Relaxed structures from a DFT study of these cases:
- the sublimation Hf2(hmds)2(NMe2)4Cl2(s) → Hf2(hmds)2(NMe2)4Cl2(g); molecular crystal, 2 formula units per primitive cell
- the sublimation 1/2 Hf2(hmds)2(NMe2)4Cl2(s) → HfC10ClH30N3Si2(g); molecular crystal, 2 formula units per primitive cell
- solid Hf2(hmds)2(NMe2)4Cl2; molecular crystal, 2 formula units per primitive cell
- gaseous Hf2(hmds)2(NMe2)4Cl2; 2 formula units per primitive cell
- gaseous HfC10ClH30N3Si2, the monomer of Hf2(hmds)2(NMe2)4Cl2; 2 formula units per primitive cell

They can include metastable forms, forms that only their symmetry keeps from distorting, and reference structures, such as a clean host or a free molecule. Many lattices were held, and may come from another functional.

The crystal (HfC10ClH30N3Si2), relaxed in rev-vdW-DF2 with the lattice free:
{"group": "C2/c", "cell": {"a": 24.824, "b": 10.282, "c": 14.787, "beta": 104.11}, "sites": [["C", "8f", 0.0455, 0.2341, 0.8778], ["C", "8f", 0.0474, 0.3439, 0.1319], ["C", "8f", 0.069, 0.0824, 0.2255], ["C", "8f", 0.0708, 0.0897, 0.5217], ["C", "8f", 0.101, 0.368, 0.8041], ["C", "8f", 0.1219, 0.435, 0.5055], ["C", "8f", 0.1601, 0.2852, 0.2704], ["C", "8f", 0.1736, 0.0096, 0.4585], ["C", "8f", 0.1862, 0.0875, 0.6591], ["C", "8f", 0.2042, 0.4742, 0.6234], ["Cl", "8f", 0.2333, 0.2807, 0.8896], ["H", "8f", 0.0123, 0.3091, 0.8637], ["H", "8f", 0.015, 0.3063, 0.0728], ["H", "8f", 0.0272, 0.3684, 0.1886], ["H", "8f", 0.0304, 0.0483, 0.1774], ["H", "8f", 0.0358, 0.1643, 0.8187], ["H", "8f", 0.0403, 0.035, 0.4688], ["H", "8f", 0.0437, 0.1825, 0.9419], ["H", "8f", 0.0523, 0.1097, 0.5808], ["H", "8f", 0.0577, 0.1201, 0.2884], ["H", "8f", 0.0638, 0.4345, 0.1093], ["H", "8f", 0.0667, 0.4402, 0.7886], ["H", "8f", 0.0776, 0.184, 0.4907], ["H", "8f", 0.0893, 0.4758, 0.4486], ["H", "8f", 0.0958, 0.3043, 0.7418], ["H", "8f", 0.0962, 0.0024, 0.7472], ["H", "8f", 0.1019, 0.3953, 0.5592], ["H", "8f", 0.1404, 0.4213, 0.8123], ["H", "8f", 0.1414, 0.3512, 0.4782], ["H", "8f", 0.1439, 0.3139, 0.3306], ["H", "8f", 0.1537, 0.0485, 0.8965], ["H", "8f", 0.1702, 0.0919, 0.7221], ["H", "8f", 0.1713, 0.1117, 0.4346], ["H", "8f", 0.1801, 0.371, 0.2483], ["H", "8f", 0.184, 0.4372, 0.6775], ["H", "8f", 0.1927, 0.2112, 0.2941], ["H", "8f", 0.1933, 0.1885, 0.6396], ["H", "8f", 0.2181, 0.0152, 0.9797], ["H", "8f", 0.2249, 0.3898, 0.5994], ["H", "8f", 0.2269, 0.0381, 0.6774], ["H", "8f", 0.2366, 0.456, 0.1562], ["Hf", "8f", 0.1661, 0.2821, 0.9997], ["N", "8f", 0.0999, 0.2935, 0.8876], ["N", "8f", 0.131, 0.1645, 0.082], ["N", "8f", 0.1635, 0.4677, 0.0456], ["Si", "8f", 0.1031, 0.2181, 0.1737], ["Si", "8f", 0.1389, 0.0005, 0.5589]]}

A free molecule (20 C, 2 Cl, 60 H, 2 Hf, 6 N and 4 Si atoms), relaxed in rev-vdW-DF2:
94
pbc="F F F"
H 5.324 0.516 -0.351
H 4.798 -1.101 -0.921
H 5.655 -0.929 0.64
H 4.573 0.05 2.51
H 2.869 0.58 2.424
H 4.139 1.527 1.606
H 0.876 -4.464 1.321
H -0.225 -3.288 0.54
H -0.171 -3.415 2.315
H 1.702 -2.502 3.555
H 3.146 -1.919 2.67
H 2.735 -3.654 2.669
H -5.324 -0.516 0.351
H -4.798 1.101 0.921
H -5.655 0.929 -0.64
H -4.573 -0.05 -2.51
H -2.869 -0.58 -2.424
H -4.139 -1.527 -1.606
H -0.876 4.464 -1.321
H 0.225 3.288 -0.54
H 0.171 3.415 -2.315
H -1.702 2.502 -3.555
H -3.146 1.919 -2.67
H -2.735 3.654 -2.669
H 3.92 -5.105 -3.522
H 4.807 -3.576 -3.347
H 3.362 -3.66 -4.388
H 4.594 -3.792 -0.283
H 3.914 -5.399 -0.635
H 3.065 -4.29 0.473
H 0.417 -4.425 -1.321
H 1.272 -5.639 -2.303
H 0.576 -4.19 -3.074
H -3.92 5.105 3.522
H -4.807 3.576 3.347
H -3.362 3.66 4.388
H -4.594 3.792 0.283
H -3.914 5.399 0.635
H -3.065 4.29 -0.473
H -0.417 4.425 1.321
H -1.272 5.639 2.303
H -0.576 4.19 3.074
H 4.017 0.2 -4.662
H 4.468 -1.494 -4.377
H 4.857 -0.253 -3.162
H 1.398 -2.269 -4.848
H 1.088 -0.547 -5.167
H 0.15 -1.405 -3.915
H 0.864 0.994 -2.16
H 2.126 1.618 -3.23
H 2.535 1.248 -1.558
H -4.017 -0.2 4.662
H -4.468 1.494 4.377
H -4.857 0.253 3.162
H -1.398 2.269 4.848
H -1.088 0.547 5.167
H -0.15 1.405 3.915
H -0.864 -0.994 2.16
H -2.126 -1.618 3.23
H -2.535 -1.248 1.558
Cl 0.69 1.119 0.936
Cl -0.69 -1.119 -0.936
N 3.627 -0.304 0.644
N 1.498 -2.433 1.442
N -3.627 0.304 -0.644
N -1.498 2.433 -1.442
N 2.436 -1.925 -1.72
N -2.436 1.925 1.72
C 4.907 -0.464 -0.035
C 3.803 0.499 1.85
C 0.445 -3.444 1.395
C 2.312 -2.629 2.637
C -4.907 0.464 0.035
C -3.803 -0.499 -1.85
C -0.445 3.444 -1.395
C -2.312 2.629 -2.637
C 3.8 -4.011 -3.441
C 3.654 -4.343 -0.453
C 1.098 -4.557 -2.175
C -3.8 4.011 3.441
C -3.654 4.343 0.453
C -1.098 4.557 2.175
C 4.098 -0.583 -3.889
C 1.148 -1.308 -4.371
C 1.931 0.898 -2.416
C -4.098 0.583 3.889
C -1.148 1.308 4.371
C -1.931 -0.898 2.416
Si 2.727 -3.644 -1.932
Si -2.727 3.644 1.932
Si 2.415 -0.811 -3.072
Si -2.415 0.811 3.072
Hf 1.825 -1.022 0.021
Hf -1.825 1.022 -0.021

A free molecule (10 C, 1 Cl, 30 H, 1 Hf, 3 N and 2 Si atoms), relaxed in rev-vdW-DF2:
47
pbc="F F F"
H 0.281 2.757 -2.892
H -0.587 1.278 -2.376
H 0.56 1.213 -3.744
H 3.021 1.311 -3.247
H 3.536 1.513 -1.55
H 2.784 2.879 -2.413
H 2.269 -3.145 0.71
H 2.467 -1.663 1.69
H 3.84 -2.284 0.745
H 3.842 -2.016 -1.717
H 2.418 -1.262 -2.502
H 2.3 -2.907 -1.817
H -3.542 -2.436 0.813
H -3.556 -1.063 -0.312
H -3.597 -0.781 1.448
H -0.993 -2.09 -1.732
H -1.401 -3.514 -0.744
H 0.263 -2.872 -0.744
H 0.328 -2.4 2.373
H -1.219 -3.276 2.409
H -1.089 -1.665 3.156
H -3.257 2.94 0.155
H -3.699 1.222 0.067
H -2.602 1.921 -1.145
H -2.6 0.664 3.018
H -2.395 2.426 3.119
H -1.019 1.349 3.464
H 0.594 3.078 1.549
H -0.85 3.956 1.012
H 0.191 3.18 -0.188
Cl 2.84 1.445 1.626
N 1.441 1.332 -1.819
N 2.328 -1.323 -0.399
N -0.529 0.106 0.526
C 0.375 1.661 -2.746
C 2.75 1.779 -2.279
C 2.741 -2.141 0.734
C 2.74 -1.9 -1.667
C -3.165 -1.411 0.657
C -0.799 -2.59 -0.768
C -0.764 -2.278 2.3
C -2.874 1.932 -0.078
C -1.9 1.489 2.817
C -0.233 3.061 0.824
Si -1.279 -1.481 0.673
Si -1.379 1.568 1.01
Hf 1.422 0.437 -0.018
